Relaxed surfaces of Sc6AsS3 (P21/m)

Miller indices refer to the conventional cell with roughly a = 10.7 Å, b = 3.7 Å, c = 11.0 Å, beta = 113.8°. A slab's termination, or an adsorbate's site, needn't be the most stable one. Unless it was free, the lattice is the bulk crystal's, which may come from another functional.

A (20-1) slab (4 As, 12 S and 24 Sc atoms), relaxed in r2SCAN:
40
Lattice="3.6634 0 0 0 20.1697 0 0 0 24.1301" pbc="T T F"
As 0.916 5.636 7.509
S 0.916 1.909 7.871
Sc 2.748 17.145 7.947
Sc 2.748 7.522 7.983
S 0.916 9.397 7.979
Sc 2.748 3.801 8.217
Sc 0.916 14.299 8.207
Sc 2.748 0.193 8.313
Sc 2.748 11.002 8.757
S 0.916 16.434 9.507
S 2.748 13.335 9.662
Sc 0.916 5.689 10.209
Sc 0.916 2.032 10.466
S 2.748 7.421 10.483
Sc 0.916 9.135 10.696
Sc 0.916 18.652 10.745
S 2.748 0.285 10.813
Sc 2.748 15.474 10.954
As 2.748 3.948 11.098
Sc 0.916 12.516 11.225
Sc 2.748 6.717 12.906
As 0.916 15.284 13.032
Sc 0.916 3.758 13.176
S 0.916 18.948 13.317
Sc 2.748 0.581 13.386
Sc 2.748 10.098 13.434
S 0.916 11.812 13.647
Sc 2.748 17.201 13.664
Sc 2.748 13.544 13.921
S 0.916 5.898 14.468
S 2.748 2.798 14.623
Sc 0.916 8.231 15.373
Sc 0.916 19.04 15.817
Sc 2.748 4.934 15.923
Sc 0.916 15.431 15.913
Sc 0.916 11.711 16.147
Sc 0.916 2.088 16.183
S 2.748 9.835 16.151
S 2.748 17.324 16.259
As 2.748 13.597 16.621

A (211) slab (8 As, 24 S and 48 Sc atoms), relaxed in r2SCAN:
80
Lattice="11.5864 0 0 1.7992 12.8343 0 0 0 26.0357" pbc="T T F"
S 1.4 8.329 7.888
Sc 3.502 6.936 8.162
As 9.111 11.601 8.266
Sc 10.767 9.457 8.502
S 2.224 4.817 8.626
S 6.955 3.908 8.689
Sc 4.417 3.527 8.775
Sc 7.761 1.449 8.905
S 10.165 2.182 9.037
Sc 6.785 12.726 9.147
Sc 6.503 6.343 9.164
Sc 11.915 6.38 9.211
S 2.931 1.43 9.275
As 9.279 7.256 9.272
Sc 9.294 4.481 9.622
Sc 7.72 9.539 9.569
Sc 12.345 12.582 9.588
Sc 0.882 2.944 9.867
S 5.523 10.731 9.948
Sc 2.191 9.041 10.258
S 11.726 10.41 10.58
Sc 3.722 12.29 10.664
Sc 3.305 5.599 11.022
Sc 9.588 11.642 11.046
As 6.309 1.06 11.145
Sc 6.507 3.801 11.35
S 1.182 7.024 11.442
Sc 5.252 8.714 11.547
S 5.696 6.211 11.552
Sc 10.667 8.447 11.647
Sc 9.364 1.81 11.719
Sc 3.837 2.131 11.703
Sc 8.116 6.698 11.973
S 1.859 3.652 12.081
S 8.877 4.282 12.071
As 8.135 9.475 12.213
Sc 6.649 11.748 12.208
Sc 11.299 5.026 12.351
Sc 12.66 11.207 12.777
S 2.759 0.197 12.871
S 10.627 12.637 13.165
Sc 0.726 1.628 13.258
Sc 2.086 7.809 13.684
Sc 6.737 1.086 13.828
As 5.25 3.359 13.822
S 4.509 8.552 13.965
S 11.527 9.182 13.954
Sc 5.27 6.136 14.063
Sc 9.548 10.703 14.333
Sc 4.022 11.024 14.317
Sc 2.718 4.387 14.389
Sc 8.134 4.12 14.489
S 7.69 6.623 14.484
S 12.203 5.81 14.593
Sc 6.879 9.033 14.685
As 7.077 11.774 14.891
Sc 3.797 1.192 14.99
Sc 10.081 7.235 15.014
Sc 9.664 0.544 15.372
S 1.659 2.424 15.456
Sc 11.194 3.793 15.778
S 7.863 2.104 16.088
Sc 12.503 9.89 16.169
Sc 1.04 0.252 16.448
Sc 4.092 8.353 16.414
Sc 5.666 3.295 16.467
As 4.107 5.578 16.764
Sc 1.471 6.454 16.825
S 10.454 11.404 16.761
Sc 6.6 0.108 16.889
Sc 6.883 6.491 16.872
S 3.221 10.652 16.999
Sc 5.624 11.385 17.131
S 6.431 8.926 17.346
Sc 8.969 9.307 17.261
S 11.162 8.017 17.41
Sc 2.619 3.377 17.533
As 4.274 1.233 17.769
Sc 9.883 5.899 17.873
S 11.985 4.506 18.147

A (013) slab (10 As, 30 S and 60 Sc atoms), relaxed in r2SCAN:
100
Lattice="10.6899 0 0 -4.4611 14.8899 0 0 0 27.0825" pbc="T T F"
Sc 4.557 11.612 7.901
S 2.793 9.78 7.995
S -1.064 7.428 8.078
As 6.736 10.115 8.175
As -0.431 12.521 8.245
S 6.755 5.023 8.305
Sc -1.312 10.002 8.354
S 1.343 0.336 8.477
Sc 7.156 7.519 8.538
S 4.022 2.742 8.551
Sc -1.27 4.937 8.607
Sc 6.582 2.55 8.719
Sc -3.119 12.701 8.668
Sc 3.827 0.204 8.781
Sc 9.543 0.135 8.886
Sc 1.248 7.957 8.989
Sc 1.503 2.773 9.115
S 3.232 13.345 9.089
Sc 4.218 5.188 9.177
Sc 1.76 11.389 9.651
Sc 4.476 9.174 9.913
S 3.03 7.04 10.442
Sc -1.363 7.369 10.84
As -0.222 9.81 10.76
Sc 2.093 14.782 10.861
Sc 9.256 2.337 10.958
S -1.211 4.831 11.025
Sc 6.977 4.963 10.993
Sc 7.593 10.116 10.97
Sc 4.936 12.414 10.971
S 6.666 2.438 11.147
As 6.503 7.661 11.125
Sc -0.754 12.571 11.069
Sc 1.325 0.279 11.169
Sc 1.278 5.282 11.236
S -3.237 12.638 11.169
S 3.935 0.227 11.272
Sc 4.077 2.831 11.306
S 3.274 10.592 11.627
Sc 1.851 8.558 12.148
Sc 4.429 6.256 12.419
S 2.85 4.312 13.011
As -0.224 7.185 13.327
Sc 4.99 9.675 13.271
Sc 2.071 12.092 13.282
Sc 4.869 14.594 13.41
S 9.451 2.202 13.498
Sc -1.411 4.742 13.511
Sc -0.725 9.893 13.468
S 2.268 14.642 13.451
Sc 6.954 2.293 13.615
Sc 7.64 7.444 13.572
S 7.467 9.984 13.585
S -0.5 12.434 13.632
Sc -3.102 12.481 13.672
Sc 4.158 0.094 13.8
Sc 1.239 2.511 13.811
As 6.453 5.001 13.756
S 3.379 7.874 14.072
Sc 1.799 5.93 14.663
Sc 4.378 3.628 14.934
S 2.955 1.594 15.456
Sc 4.951 6.904 15.846
Sc 2.152 9.355 15.776
S 2.293 11.959 15.811
S -0.437 9.748 15.935
Sc 4.904 11.907 15.913
S 5.004 14.438 15.914
As -0.274 4.525 15.958
Sc 2.522 14.504 16.014
Sc 9.325 2.07 16.113
Sc -0.748 7.223 16.089
S 7.439 7.354 16.057
Sc 7.663 9.849 16.125
Sc -3.168 14.662 16.111
Sc 7.591 4.817 16.242
Sc -0.325 12.294 16.221
As 6.451 2.376 16.322
S 3.199 5.146 16.64
Sc 1.753 3.012 17.17
Sc 4.469 0.797 17.432
Sc 2.011 6.998 17.906
Sc 4.726 9.413 17.967
S -1.464 13.731 17.993
Sc 4.98 4.228 18.093
Sc -3.314 12.051 18.196
Sc 2.401 11.982 18.302
Sc -0.353 9.636 18.364
Sc 4.887 14.375 18.414
Sc -0.928 4.667 18.545
Sc 7.499 7.249 18.475
S 2.207 9.444 18.531
S 4.885 11.85 18.606
Sc 7.541 2.184 18.729
S -0.526 7.163 18.777
As 2.199 14.555 18.838
As -0.507 2.071 18.907
S 7.293 4.758 19.004
S 3.436 2.406 19.088
Sc 1.671 0.574 19.182

A (11-3) slab (8 As, 24 S and 48 Sc atoms), relaxed in r2SCAN:
80
Lattice="11.3002 0 0 3.5171 13.4549 0 0 0 25.9715" pbc="T T F"
S 12.293 9.812 7.55
S 6.078 2.705 8.195
As 4.795 7.668 8.201
Sc 5.653 5.157 8.616
S 4.296 12.772 8.701
Sc 6.662 0.381 8.757
Sc 5.065 10.298 8.779
S 8.049 5.646 8.932
Sc 13.319 11.65 8.967
Sc 13.434 8.241 9.12
Sc 10.302 9.806 9.122
Sc 7.324 8.04 9.228
As 7.684 10.761 9.22
Sc 11.466 1.678 9.408
Sc 8.29 3.164 9.467
S 2.677 2.283 9.707
Sc 6.63 13.224 9.673
Sc 10.289 6.287 9.889
S 11.151 11.967 10.112
Sc 2.324 4.719 10.266
Sc 5.339 2.278 10.798
S 11.426 8.348 10.799
S 4.841 4.83 10.933
As 3.432 9.938 10.868
Sc 4.539 7.364 10.97
Sc 8.61 0.569 11.335
Sc 3.919 12.533 11.437
Sc 7.336 5.354 11.529
Sc 9.072 12.121 11.513
S 6.913 7.83 11.686
Sc 6.2 10.256 11.693
S 10.921 1.478 11.775
Sc 10.501 3.962 11.9
Sc 12.22 10.497 11.885
Sc 9.278 8.596 12.242
Sc 2.012 1.917 12.263
As 6.548 12.852 12.33
S 6.462 0.82 12.621
S 1.658 4.404 12.613
Sc 12.525 6.957 12.589
Sc 4.137 4.57 13.383
S 3.704 7.123 13.358
S 10.2 10.707 13.351
As 13.631 12.13 13.642
Sc 7.384 2.93 13.729
Sc 3.35 9.61 13.709
Sc 4.442 1.03 14.086
Sc 6.161 7.565 14.071
S 5.741 10.049 14.197
Sc 10.463 1.27 14.279
S 9.749 3.697 14.286
Sc 9.326 6.173 14.443
Sc 4.96 12.448 14.535
Sc 11.107 12.861 14.458
Sc 8.052 10.958 14.637
Sc 12.123 4.163 15.001
S 11.822 6.697 15.039
As 1.93 1.589 15.103
S 5.236 3.179 15.173
Sc 11.323 9.249 15.173
Sc 3.038 6.807 15.706
S 9.028 13.015 15.86
Sc 6.373 5.24 16.082
S 2.685 9.244 16.264
Sc 13.549 11.758 16.299
Sc 8.372 8.363 16.504
Sc 5.197 9.848 16.564
Sc 9.338 3.487 16.744
As 8.978 0.766 16.751
Sc 6.36 1.721 16.85
Sc 3.228 3.286 16.852
S 8.614 5.881 17.04
Sc 6.86 13.332 17.005
Sc 11.597 1.228 17.192
Sc 10 11.146 17.214
S 4.583 12.21 17.271
Sc 11.009 6.369 17.356
As 11.868 3.859 17.77
S 10.584 8.822 17.776
S 4.369 1.715 18.422

A (111) slab (8 As, 24 S and 48 Sc atoms), relaxed in r2SCAN:
80
Lattice="11.3002 0 0 -3.0325 11.1825 0 0 0 27.5055" pbc="T T F"
As 9.244 7.067 7.339
Sc 0.43 6.367 8.072
Sc 9.231 4.578 8.445
Sc 6.897 6.764 8.549
S 0.419 3.906 8.637
Sc 8.11 9.88 8.63
S 5.747 8.982 8.85
Sc 2.703 1.2 8.938
S 8.359 2.196 8.877
Sc 5.894 3.103 8.899
S 4.724 5.379 8.927
S 5.219 0.673 9.045
S -0.743 9.921 9.012
Sc 10.79 1.806 9.751
Sc 4.576 11.064 9.814
Sc 3.932 7.6 9.924
Sc 2.634 4.309 9.992
Sc 1.477 9.652 10.026
Sc -1.425 7.668 10.05
As 1.324 6.927 10.516
As 8.183 5.675 10.635
Sc -0.418 4.891 11.128
Sc 6.865 8.484 11.332
Sc 7.991 3.052 11.397
Sc -1.476 10.802 11.388
Sc 4.741 1.64 11.528
Sc 5.631 5.171 11.498
S 10.346 2.581 12.06
S 7.19 0.771 12.151
S 3.615 3.803 12.249
S 4.731 7.41 12.283
S 0.983 10.478 12.337
S -2.118 8.577 12.353
Sc 9.663 0.3 12.81
Sc 3.484 9.58 12.776
Sc 1.404 2.734 12.93
Sc 2.644 6.054 12.856
Sc 0.262 8.113 12.95
Sc 8.728 6.22 13.196
As 6.975 4.203 13.75
As 0.105 5.457 13.756
Sc 9.653 3.44 14.31
Sc 6.818 1.547 14.555
Sc 4.436 3.607 14.649
Sc 5.676 6.926 14.575
Sc 3.596 0.08 14.73
Sc 8.717 9.361 14.695
S 9.198 1.083 15.153
S 2.349 2.25 15.223
S 3.064 10.365 15.168
S 3.465 5.857 15.257
S 8.034 7.079 15.445
S -0.11 8.889 15.355
Sc 1.449 4.489 16.008
Sc 2.34 8.02 15.978
Sc -0.911 6.608 16.108
Sc 5.523 10.041 16.117
Sc 0.215 1.176 16.174
Sc 7.498 4.769 16.378
As 10.197 3.985 16.871
As 5.756 2.733 16.99
Sc 5.603 0.008 17.479
Sc 8.505 1.992 17.455
Sc 4.446 5.352 17.513
Sc 3.148 2.06 17.582
Sc -0.528 9.779 17.691
Sc 7.59 7.855 17.754
S 1.862 8.987 18.46
S 4.79 10.922 18.493
S 2.356 4.281 18.578
Sc 1.186 6.557 18.606
S -1.279 7.464 18.629
Sc 4.377 8.46 18.568
S 1.333 0.678 18.656
S 6.661 5.754 18.868
Sc 7.237 10.962 18.875
Sc 0.183 2.896 18.956
Sc 9.149 5.082 19.061
Sc 6.65 3.294 19.434
As 9.136 2.593 20.166

A (10-2) slab (4 As, 12 S and 24 Sc atoms), relaxed in r2SCAN:
40
Lattice="3.6634 0 0 0 19.6765 0 0 0 24.8074" pbc="T T F"
As 2.748 7.717 7.623
Sc 0.916 9.569 8.025
S 2.748 4.082 8.221
Sc 2.748 18.285 8.236
Sc 0.916 5.958 8.314
Sc 2.748 12.58 8.429
Sc 0.916 15.436 8.372
Sc 0.916 2.535 9.018
S 0.916 0 9.349
S 2.748 10.412 9.603
S 2.748 16.404 9.825
S 0.916 13.428 10.009
Sc 2.748 8.059 10.495
Sc 2.748 4.491 10.843
S 0.916 6.307 10.819
Sc 0.916 17.701 11.016
Sc 2.748 0.781 11.066
Sc 0.916 11.145 11.174
Sc 2.748 14.46 11.463
As 0.916 2.655 11.82
As 2.748 18.315 12.987
Sc 0.916 6.51 13.344
Sc 2.748 9.824 13.633
Sc 0.916 0.512 13.742
Sc 2.748 3.268 13.792
S 2.748 14.663 13.988
Sc 0.916 16.479 13.965
Sc 0.916 12.911 14.312
S 2.748 7.542 14.798
S 0.916 4.566 14.983
S 0.916 10.558 15.205
S 2.748 1.294 15.459
Sc 2.748 18.435 15.79
Sc 2.748 5.533 16.436
Sc 0.916 8.39 16.378
Sc 2.748 15.012 16.493
Sc 0.916 2.685 16.571
S 0.916 16.888 16.586
Sc 2.748 11.401 16.782
As 0.916 13.253 17.185

A (112) slab (8 As, 24 S and 48 Sc atoms), relaxed in r2SCAN:
80
Lattice="11.3002 0 0 -1.8448 13.0807 0 0 0 25.7779" pbc="T T F"
S 6.913 11.743 7.833
S 0.289 12.564 8.051
Sc 9.131 12.895 8.133
As 9.396 8.05 8.494
S 5.2 1.399 8.627
Sc 4.977 10.338 8.584
Sc 2.674 1.893 8.665
Sc -0.275 10.174 8.707
As 2.385 9.388 8.829
S 8.423 2.893 8.892
Sc 9.268 5.335 8.968
Sc 5.957 3.784 9.081
S 0.444 4.702 9.081
Sc 0.73 7.234 9.118
Sc 2.54 12.136 9.107
Sc 7.542 0.441 9.263
Sc 6.919 7.333 9.544
S 4.721 5.928 9.65
Sc 10.87 2.428 9.749
Sc 8.04 10.642 10.01
Sc 2.628 4.618 10.498
S 5.902 9.361 10.621
Sc -0.267 12.935 10.711
Sc 3.831 7.95 10.892
S -0.966 10.537 11.101
Sc 9.931 8.02 11.218
Sc 4.711 1.758 11.287
As 8.227 5.897 11.383
Sc 8 3.157 11.526
Sc 1.43 9.919 11.518
S 2.164 12.365 11.556
S 7.168 0.776 11.734
Sc -0.412 5.027 11.723
As 1.315 7.125 11.694
Sc 4.696 11.37 11.736
S 10.336 2.56 12.149
Sc 5.635 5.166 12.08
Sc 9.648 0.145 12.199
S 3.627 3.659 12.576
Sc 6.861 8.38 12.763
Sc 1.407 2.482 13.015
S 4.64 7.202 13.202
S 9.232 8.301 13.628
Sc -1.38 10.717 13.579
Sc 2.633 5.695 13.698
S 1.1 10.085 14.044
Sc 1.726 12.572 14.042
As 6.952 3.736 14.084
Sc 8.679 5.834 14.055
S 4.258 11.577 14.222
Sc 6.838 0.943 14.259
Sc 0.268 7.705 14.252
As 0.04 4.964 14.395
Sc 3.556 9.103 14.491
Sc 9.637 2.842 14.56
S 9.233 0.325 14.676
Sc 4.436 2.912 14.886
Sc 6.69 11.007 15.067
S 2.366 1.5 15.157
Sc 5.64 6.243 15.28
Sc 0.228 0.219 15.767
Sc 8.698 8.433 16.029
S 3.546 4.933 16.128
Sc 1.349 3.528 16.234
Sc 0.725 10.42 16.515
Sc 7.538 3.627 16.66
S 7.824 6.159 16.697
Sc 2.31 7.077 16.697
Sc 3.883 11.806 16.671
Sc 10.3 5.527 16.81
As 5.883 1.474 16.949
S -0.155 7.968 16.886
Sc 8.543 0.687 17.071
Sc 5.594 8.968 17.113
Sc 3.29 0.523 17.194
S 3.068 9.462 17.151
As 10.172 2.811 17.284
Sc 8.592 11.047 17.645
S 6.134 11.378 17.727
S -0.49 12.199 17.945

A (100) slab (4 As, 12 S and 24 Sc atoms), relaxed in r2SCAN:
40
Lattice="3.6634 0 0 0 10.992 0 0 0 33.2557" pbc="T T F"
S 2.748 1.97 7.549
Sc 2.748 4.336 7.971
S 0.916 8.925 8.325
Sc 2.748 10.648 8.297
Sc 2.748 7.382 9.28
Sc 0.916 2.161 9.453
As 0.916 5.326 9.63
Sc 0.916 9.978 10.826
Sc 2.748 4.286 11.383
S 2.748 8.42 11.535
S 0.916 2.615 11.966
Sc 0.916 6.778 12.097
Sc 2.748 1.094 12.747
As 2.748 5.757 13.823
Sc 2.748 8.9 13.989
Sc 0.916 3.717 14.216
S 2.748 2.162 15.118
Sc 0.916 6.488 15.742
S 0.916 9.029 15.752
Sc 0.916 0.582 16.017
Sc 2.748 3.757 17.239
S 2.748 6.302 17.504
Sc 2.748 8.842 17.514
S 0.916 2.177 18.137
Sc 2.748 0.621 19.04
Sc 0.916 6.431 19.267
As 0.916 9.574 19.433
Sc 0.916 3.245 20.509
Sc 2.748 8.553 21.158
S 2.748 1.724 21.29
S 0.916 6.91 21.721
Sc 0.916 0.053 21.872
Sc 2.748 5.353 22.429
As 2.748 10.004 23.626
Sc 2.748 2.177 23.802
Sc 0.916 7.948 23.976
S 2.748 6.406 24.931
Sc 0.916 4.682 24.959
Sc 0.916 0.002 25.284
S 0.916 2.368 25.707

A (10-3) slab (6 As, 18 S and 36 Sc atoms), relaxed in r2SCAN:
60
Lattice="3.6634 0 0 0 29.3795 0 0 0 25.6097" pbc="T T F"
Sc 2.748 1.902 7.588
Sc 0.916 4.662 8.003
S 2.748 28.856 8.007
Sc 2.748 19.379 8.086
Sc 2.748 7.601 8.355
S 0.916 24.876 8.375
Sc 2.748 23.148 8.563
As 0.916 21.104 8.978
Sc 2.748 26.529 8.973
S 0.916 2.382 9.254
S 2.748 13.126 9.332
As 2.748 16.889 9.371
S 2.748 5.451 9.571
S 0.916 8.83 9.662
Sc 0.916 11.421 9.822
Sc 0.916 14.965 9.766
Sc 0.916 29.251 9.803
Sc 0.916 18.604 10.382
Sc 2.748 3.231 10.799
Sc 0.916 6.57 10.957
Sc 2.748 21.31 11.069
Sc 0.916 24.393 11.175
Sc 2.748 9.293 11.5
Sc 2.748 12.998 11.969
Sc 2.748 27.366 11.981
S 2.748 19.035 12.129
S 0.916 14.787 12.286
Sc 2.748 16.521 12.286
As 0.916 10.993 12.605
S 0.916 22.181 12.652
As 2.748 6.827 13.005
S 2.748 25.018 12.957
Sc 0.916 1.299 13.323
S 2.748 3.033 13.324
S 0.916 28.164 13.48
Sc 0.916 4.822 13.641
Sc 0.916 19.833 13.629
Sc 0.916 8.527 14.11
Sc 2.748 22.806 14.434
Sc 0.916 25.889 14.541
Sc 2.748 11.25 14.653
Sc 0.916 14.589 14.811
Sc 2.748 28.595 15.228
Sc 2.748 2.855 15.844
Sc 2.748 6.399 15.787
Sc 2.748 17.948 15.806
S 2.748 8.99 15.947
S 0.916 12.369 16.038
As 0.916 0.931 16.239
S 0.916 4.693 16.278
S 2.748 15.438 16.356
Sc 0.916 20.671 16.636
As 2.748 26.095 16.631
Sc 0.916 24.051 17.046
S 2.748 22.323 17.235
Sc 0.916 10.219 17.255
Sc 0.916 27.82 17.524
Sc 2.748 13.158 17.606
S 0.916 18.343 17.603
Sc 0.916 15.918 18.021

A (001) slab (4 As, 12 S and 24 Sc atoms), relaxed in r2SCAN:
40
Lattice="3.6634 0 0 0 10.6899 0 0 0 33.8432" pbc="T T F"
S 0.916 0.569 7.362
Sc 0.916 3.089 7.499
Sc 0.916 8.954 8.421
S 2.748 3.3 9.089
Sc 2.748 0.803 9.164
Sc 2.748 5.691 9.846
S 0.916 7.358 10.344
Sc 0.916 3.133 10.845
As 0.916 0.273 11.175
Sc 2.748 8.903 11.247
As 2.748 4.295 12.498
Sc 0.916 6.345 12.665
Sc 2.748 1.44 12.83
S 2.748 7.87 13.578
Sc 0.916 9.555 14.117
Sc 0.916 3.799 14.53
S 0.916 1.325 14.574
Sc 2.748 6.516 15.719
Sc 2.748 1.309 16.281
S 2.748 3.934 16.33
S 0.916 6.756 17.513
Sc 0.916 9.381 17.562
Sc 0.916 4.174 18.125
Sc 2.748 6.89 19.313
S 2.748 9.365 19.269
Sc 2.748 1.135 19.727
S 0.916 2.82 20.265
Sc 0.916 9.249 21.013
Sc 2.748 4.345 21.179
As 0.916 6.394 21.345
Sc 0.916 1.787 22.596
As 2.748 10.417 22.669
Sc 2.748 7.557 22.999
S 2.748 3.332 23.499
Sc 0.916 4.999 23.998
Sc 0.916 9.887 24.679
S 0.916 7.39 24.754
Sc 2.748 1.736 25.422
Sc 2.748 7.601 26.345
S 2.748 10.121 26.481

A (211) slab (8 As, 24 S and 48 Sc atoms), relaxed in r2SCAN:
80
Lattice="11.5864 0 0 1.7992 12.8343 0 0 0 25.074" pbc="T T F"
S 2.849 6.229 7.558
As 10.495 9.411 7.813
Sc 12.116 7.226 8.035
Sc 5.407 6.892 8.064
S 8.11 1.796 8.212
S 3.629 2.539 8.243
Sc 5.659 1.003 8.338
Sc 10.715 12.127 8.405
Sc 8.046 10.508 8.563
S 13.145 12.79 8.575
Sc 1.729 4.149 8.678
Sc 7.803 4.323 8.688
As 10.606 5.023 8.777
S 5.863 11.902 8.823
Sc 10.522 2.283 9.122
Sc 9.008 7.276 9.051
Sc 1.897 10.33 9.09
Sc 2.09 0.703 9.347
S 6.863 8.495 9.435
Sc 3.329 6.93 10.022
S 1.267 8.207 10.173
Sc 4.909 9.845 10.175
Sc 4.491 3.242 10.609
Sc 10.767 9.451 10.612
As 9.254 11.685 10.629
Sc 7.674 1.59 10.864
S 6.878 3.992 11.009
S 2.418 4.752 10.963
Sc 6.481 6.514 11.087
Sc 11.872 6.181 11.182
Sc 6.795 12.683 11.247
Sc 12.33 12.437 11.271
Sc 9.302 4.478 11.546
S 3.011 1.358 11.587
S 10.052 2.073 11.571
As 9.341 7.228 11.732
Sc 7.853 9.488 11.724
Sc 0.891 2.783 11.82
S 5.733 10.714 12.341
Sc 2.207 9.022 12.362
S 11.768 10.448 12.733
Sc 3.708 12.139 12.711
As 6.362 1.099 13.342
Sc 3.225 5.544 13.254
Sc 9.648 11.673 13.35
Sc 6.4 3.849 13.528
S 5.65 6.253 13.503
S 1.105 6.969 13.487
Sc 10.706 8.478 13.827
Sc 5.172 8.724 13.803
Sc 3.831 2.146 13.892
Sc 9.221 1.813 13.987
S 1.698 3.575 14.111
S 8.825 4.335 14.065
Sc 8.028 6.737 14.21
As 8.247 9.476 14.445
Sc 11.212 5.085 14.465
Sc 6.734 11.71 14.462
S 2.849 0.12 14.901
Sc 12.592 11.316 14.899
Sc 0.786 1.397 15.052
S 10.639 12.666 15.639
Sc 2.026 7.624 15.727
Sc 6.695 1.05 16.023
Sc 5.18 6.043 15.952
Sc 4.019 10.831 15.984
As 5.096 3.304 16.297
S 11.638 9.259 16.251
Sc 7.9 4.004 16.386
Sc 2.386 4.178 16.396
S 4.356 8.371 16.499
Sc 9.455 10.653 16.511
Sc 10.043 7.324 16.736
Sc 6.786 9.034 16.669
S 12.073 5.787 16.831
S 7.592 6.53 16.862
Sc 3.587 1.1 17.039
Sc 10.295 1.435 17.01
As 7.006 11.75 17.261
S 1.267 2.098 17.516

A (30-1) slab (6 As, 18 S and 36 Sc atoms), relaxed in r2SCAN with the first 20 atoms held:
60
Lattice="3.6634 0 0 0 30.2582 0 0 0 24.8207" pbc="T T F"
Sc 0.916 13.134 10.999
Sc 0.916 9.712 11.128
Sc 0.916 24.703 11.201
S 2.748 8.025 11.323
Sc 0.916 6.273 11.364
Sc 2.748 21.653 11.712
S 0.916 27.113 12.006
As 0.916 16.033 12.125
S 0.916 19.873 12.078
Sc 0.916 2.706 12.412
Sc 2.748 18.101 12.409
S 2.748 0.934 12.743
As 2.748 4.774 12.696
S 2.748 23.952 12.815
Sc 0.916 29.412 13.108
S 0.916 12.782 13.498
Sc 2.748 14.534 13.457
Sc 2.748 26.361 13.62
Sc 2.748 11.095 13.692
Sc 2.748 7.672 13.822
S 2.748 27.674 7.32
Sc 0.916 2.675 7.614
Sc 0.916 14.217 7.831
Sc 0.916 25.996 7.827
Sc 0.916 29.285 8.058
S 0.916 9.455 8.445
S 0.916 16.715 8.352
As 0.916 5.626 8.59
Sc 2.748 11.245 8.734
Sc 2.748 7.622 8.836
Sc 0.916 22.488 8.949
S 2.748 20.714 9.058
As 2.748 24.576 9.152
S 2.748 13.67 9.387
Sc 0.916 18.958 9.658
Sc 2.748 4.14 9.874
S 0.916 2.377 10.009
Sc 2.748 16.068 10.019
Sc 2.748 27.474 10.127
Sc 2.748 0.67 10.161
Sc 0.916 20.137 14.66
Sc 0.916 23.59 14.694
Sc 0.916 4.739 14.801
S 2.748 18.429 14.812
Sc 0.916 16.667 14.947
Sc 2.748 1.849 15.162
S 0.916 7.137 15.434
As 0.916 26.489 15.669
S 0.916 0.093 15.763
Sc 2.748 28.576 15.872
Sc 0.916 13.185 15.985
Sc 0.916 9.561 16.086
As 2.748 15.181 16.23
S 2.748 11.351 16.375
S 2.748 4.091 16.469
Sc 2.748 21.779 16.762
Sc 2.748 6.59 16.989
Sc 2.748 25.069 16.994
Sc 2.748 18.132 17.207
S 0.916 23.391 17.501
